Relaxed structures: Rb2OsO2F4

In Rb2OsO2F4, one O atom in 8 was replaced by N or S. All runs used one cell of 36 atoms, in which the atoms and the lattice relaxed.

Rb2OsO2F4 (C2/m), relaxed in HSE06:
{"group": "C2/m", "cell": {"a": 10.236, "b": 6.183, "c": 4.911, "beta": 91.97}, "sites": [["F", "8j", 0.0842, 0.2344, 0.7966], ["O", "4i", 0.1312, 0, 0.2288], ["Os", "2a", 0, 0, 0], ["Rb", "4i", 0.1639, 0.5, 0.3013]]}

Rb2OsO2F4 (C2/m), relaxed in r2SCAN+D3(BJ)-ATM:
{"group": "C2/m", "cell": {"a": 10.063, "b": 6.09, "c": 4.735, "beta": 90.81}, "sites": [["F", "8j", 0.0848, 0.2411, 0.7864], ["O", "4i", 0.135, 0, 0.232], ["Os", "2a", 0, 0, 0], ["Rb", "4i", 0.1634, 0.5, 0.2976]]}

N substituting for O in Rb2OsO2F4 (C2/m), 1 in 8, spin-polarized, relaxed in HSE06:
36
Lattice="-0.1679 6.1673 4.936 -0.1679 -6.1673 4.936 10.2938 0 -0.0488" pbc="T T T"
N 1.312 0 1.137
Rb 6.852 0 1.32
Rb 8.435 -3.134 3.434
Rb 3.379 0 3.445
Rb 8.435 3.134 3.434
O 8.846 0 3.71
O 3.628 -3.073 3.842
O 3.628 3.073 3.842
F 5.82 -4.508 3.893
F 5.853 -1.63 3.936
F 0.73 -1.467 3.935
F 0.73 1.467 3.935
F 5.853 1.63 3.936
F 5.82 4.508 3.893
Os 4.959 -3.069 4.936
Os 10.125 0 4.86
Os 4.959 3.069 4.936
F 9.222 -1.451 5.85
F 9.222 1.451 5.85
F 9.357 -4.701 5.853
F 4.064 -4.522 5.938
F 4.064 4.522 5.938
F 9.357 4.701 5.853
O 6.282 -3.119 6.036
F 4.092 -1.628 5.966
O 1.137 0 6.034
F 4.092 1.628 5.966
O 6.282 3.119 6.036
Rb 1.495 -3.048 6.44
Rb 1.495 3.048 6.44
Rb 6.692 0 6.481
Rb 3.271 0 8.334
F 0.522 -1.357 8.735
F 0.522 1.357 8.735
O 8.467 0 8.873
Os -0.26 0 9.848

N substituting for O in Rb2OsO2F4 (C2/m), 1 in 8, spin-polarized, relaxed in PBEsol:
36
Lattice="-0.141 6.0716 4.826 -0.141 -6.0716 4.826 10.1591 0 0.0038" pbc="T T T"
N 1.336 0 1.145
Rb 6.755 0 1.333
Rb 8.349 -3.094 3.404
Rb 3.34 0 3.401
Rb 8.349 3.094 3.404
O 3.574 -3.022 3.744
O 8.718 0 3.652
O 3.574 3.022 3.744
F 5.781 -4.471 3.806
F 5.813 -1.567 3.842
F 0.744 -1.48 3.838
F 0.744 1.48 3.838
F 5.813 1.567 3.842
F 5.781 4.471 3.806
Os 4.927 -3.019 4.843
Os 10.016 0 4.811
Os 4.927 3.019 4.843
F 9.226 -4.605 5.815
F 4.045 -4.486 5.846
F 9.123 -1.463 5.794
F 9.123 1.463 5.794
F 4.045 4.486 5.846
F 9.226 4.605 5.815
F 4.063 -1.565 5.87
O 1.182 0 5.938
F 4.063 1.565 5.87
O 6.268 -3.059 5.953
O 6.268 3.059 5.953
Rb 1.518 -3.032 6.275
Rb 6.615 0 6.346
Rb 1.518 3.032 6.275
Rb 3.24 0 8.211
F 0.569 -1.377 8.529
F 0.569 1.377 8.529
O 8.379 0 8.686
Os -0.215 0 9.641

N substituting for O in Rb2OsO2F4 (C2/m), 1 in 8, spin-polarized, relaxed in r2SCAN:
36
Lattice="-0.1134 6.0869 4.7888 -0.1134 -6.0869 4.7888 10.1826 0 0.0627" pbc="T T T"
Os 0.057 0 0.005
N 1.337 0 1.141
Rb 6.74 0 1.396
Rb 8.396 -3.094 3.413
Rb 3.368 0 3.408
Rb 8.396 3.094 3.413
O 8.756 0 3.698
F 5.817 -4.484 3.789
O 3.607 -3.036 3.751
F 5.846 -1.573 3.815
F 0.762 -1.49 3.788
F 0.762 1.49 3.788
F 5.846 1.573 3.815
O 3.607 3.036 3.751
F 5.817 4.484 3.789
Os 4.97 -3.027 4.829
Os -0.113 0 4.768
Os 4.97 3.027 4.829
F 4.098 -4.496 5.846
F 9.193 -1.473 5.825
F 9.193 1.473 5.825
F 4.098 4.496 5.846
F 9.268 -4.629 5.852
O 6.318 -3.062 5.922
F 4.114 -1.567 5.861
O 1.225 0 5.877
F 4.114 1.567 5.861
O 6.318 3.062 5.922
F 9.268 4.629 5.852
Rb 1.555 -3.023 6.237
Rb 1.555 3.023 6.237
Rb 6.668 0 6.326
Rb 3.3 0 8.165
F 0.614 -1.377 8.472
F 0.614 1.377 8.472
O 8.461 0 8.671

N substituting for O in Rb2OsO2F4 (C2/m), 1 in 8, spin-polarized, relaxed in r2SCAN+D3(BJ)-ATM:
36
Lattice="-0.105 6.0573 4.7512 -0.105 -6.0573 4.7512 10.1384 0 0.079" pbc="T T T"
Os 0.055 0 0.01
N 1.338 0 1.141
Rb 6.711 0 1.405
Rb 8.37 -3.077 3.398
Rb 3.357 0 3.39
Rb 8.37 3.077 3.398
O 3.593 -3.019 3.722
O 8.718 0 3.682
O 3.593 3.019 3.722
F 5.8 -4.47 3.759
F 5.833 -1.56 3.785
F 0.767 -1.491 3.75
F 0.767 1.491 3.75
F 5.833 1.56 3.785
F 5.8 4.47 3.759
Os -0.104 0 4.731
Os 4.957 -3.013 4.797
Os 4.957 3.013 4.797
F 9.227 -4.603 5.834
F 4.085 -4.48 5.813
F 4.103 -1.553 5.828
F 9.162 -1.476 5.802
O 1.236 0 5.836
F 9.162 1.476 5.802
F 4.103 1.553 5.828
F 4.085 4.48 5.813
F 9.227 4.603 5.834
O 6.305 -3.047 5.889
O 6.305 3.047 5.889
Rb 1.556 -3.008 6.188
Rb 1.556 3.008 6.188
Rb 6.65 0 6.281
Rb 3.292 0 8.108
F 0.63 -1.379 8.406
F 0.63 1.379 8.406
O 8.438 0 8.606

S substituting for O in Rb2OsO2F4 (C2/m), 1 in 8, relaxed in HSE06:
36
Lattice="-0.1012 6.2452 4.9981 -0.1012 -6.2452 4.9981 10.3124 0 0.0945" pbc="T T T"
S 1.471 0 1.293
Rb 6.836 0 1.551
Rb 8.544 -3.095 3.538
Rb 8.544 3.095 3.538
Rb 3.547 0 3.826
O 8.917 0 3.912
O 3.741 -3.086 4.03
F 0.764 -1.473 3.994
F 0.764 1.473 3.994
O 3.741 3.086 4.03
F 5.944 -4.574 4.092
F 5.965 -1.679 4.097
F 5.965 1.679 4.097
F 5.944 4.574 4.092
Os 5.08 -3.136 5.112
Os 10.19 0 5.07
Os 5.08 3.136 5.112
F 9.19 -4.782 5.881
F 9.19 4.782 5.881
F 4.209 -4.583 6.118
F 4.2 -1.677 6.147
F 9.299 -1.445 6.066
O 1.219 0 6.059
F 9.299 1.445 6.066
F 4.2 1.677 6.147
F 4.209 4.583 6.118
O 6.391 -3.095 6.226
O 6.391 3.095 6.226
Rb 1.562 -2.969 6.519
Rb 1.562 2.969 6.519
Rb 6.735 0 6.558
Rb 3.353 0 8.523
F 0.602 -1.444 8.781
O 8.702 0 8.82
F 0.602 1.444 8.781
Os 10.037 0 9.905

S substituting for O in Rb2OsO2F4 (C2/m), 1 in 8, relaxed in PBEsol:
36
Lattice="-0.0812 6.1649 4.8769 -0.0812 -6.1649 4.8769 10.152 0 0.13" pbc="T T T"
S 1.49 0 1.324
Rb 6.733 0 1.526
Rb 8.427 -3.062 3.493
Rb 8.427 3.062 3.493
Rb 3.526 0 3.764
O 8.755 0 3.811
O 3.665 -3.047 3.908
F 0.778 -1.486 3.861
F 0.778 1.486 3.861
O 3.665 3.047 3.908
F 5.877 -4.556 3.986
F 5.904 -1.628 4
F 5.904 1.628 4
F 5.877 4.556 3.986
Os 5.018 -3.103 5.004
Os 10.05 0 4.972
Os 5.018 3.103 5.004
F 9.063 -4.681 5.821
F 9.063 4.681 5.821
O 1.255 0 5.94
F 4.146 -4.567 5.998
F 4.146 -1.631 6.038
F 9.169 -1.463 5.964
F 9.169 1.463 5.964
F 4.146 1.631 6.038
F 4.146 4.567 5.998
O 6.343 -3.069 6.13
O 6.343 3.069 6.13
Rb 1.555 -2.947 6.328
Rb 1.555 2.947 6.328
Rb 6.652 0 6.413
Rb 3.307 0 8.338
F 0.64 -1.465 8.583
O 8.578 0 8.617
F 0.64 1.465 8.583
Os 9.918 0 9.733

S substituting for O in Rb2OsO2F4 (C2/m), 1 in 8, relaxed in r2SCAN:
36
Lattice="-0.0577 6.1772 4.8453 -0.0577 -6.1772 4.8453 10.1921 0 0.1788" pbc="T T T"
S 1.486 0 1.314
Rb 6.757 0 1.568
Rb 8.487 -3.061 3.495
Rb 8.487 3.061 3.495
Rb 3.568 0 3.736
O 8.828 0 3.847
O 3.703 -3.06 3.909
F 0.802 -1.496 3.853
F 0.802 1.496 3.853
O 3.703 3.06 3.909
F 5.917 -4.571 3.964
F 5.943 -1.64 3.968
F 5.943 1.64 3.968
F 5.917 4.571 3.964
Os 5.066 -3.115 4.986
Os 10.116 0 5.009
Os 5.066 3.115 4.986
F 9.122 -4.686 5.851
O 1.284 0 5.914
F 9.122 4.686 5.851
F 4.204 -4.575 5.998
F 4.2 -1.638 6.025
F 9.234 -1.464 6
F 9.234 1.464 6
F 4.2 1.638 6.025
F 4.204 4.575 5.998
O 6.397 -3.07 6.095
O 6.397 3.07 6.095
Rb 1.59 -2.954 6.302
Rb 1.59 2.954 6.302
Rb 6.697 0 6.412
Rb 3.371 0 8.276
F 0.665 -1.468 8.519
F 0.665 1.468 8.519
O 8.641 0 8.63
Os 9.992 0 9.725

S substituting for O in Rb2OsO2F4 (C2/m), 1 in 8, relaxed in r2SCAN+D3(BJ)-ATM:
36
Lattice="-0.0523 6.1519 4.8069 -0.0523 -6.1519 4.8069 10.1375 0 0.1881" pbc="T T T"
S 1.489 0 1.314
Rb 6.718 0 1.564
Rb 8.445 -3.049 3.477
Rb 8.445 3.049 3.477
Rb 3.555 0 3.715
F 0.805 -1.497 3.817
O 8.779 0 3.82
F 0.805 1.497 3.817
F 5.894 -4.561 3.928
O 3.681 -3.051 3.874
F 5.918 -1.63 3.932
F 5.918 1.63 3.932
O 3.681 3.051 3.874
F 5.894 4.561 3.928
Os 5.043 -3.106 4.949
Os 5.043 3.106 4.949
Os 10.067 0 4.981
F 9.081 -4.657 5.828
F 9.081 4.657 5.828
O 1.291 0 5.875
F 4.185 -4.567 5.961
F 4.179 -1.63 5.989
F 9.186 -1.464 5.971
F 9.186 1.464 5.971
F 4.179 1.63 5.989
F 4.185 4.567 5.961
O 6.376 -3.059 6.056
O 6.376 3.059 6.056
Rb 1.585 -2.947 6.25
Rb 1.585 2.947 6.25
Rb 6.663 0 6.37
Rb 3.356 0 8.207
F 0.676 -1.469 8.45
F 0.676 1.469 8.45
O 8.596 0 8.574
Os 9.95 0 9.663
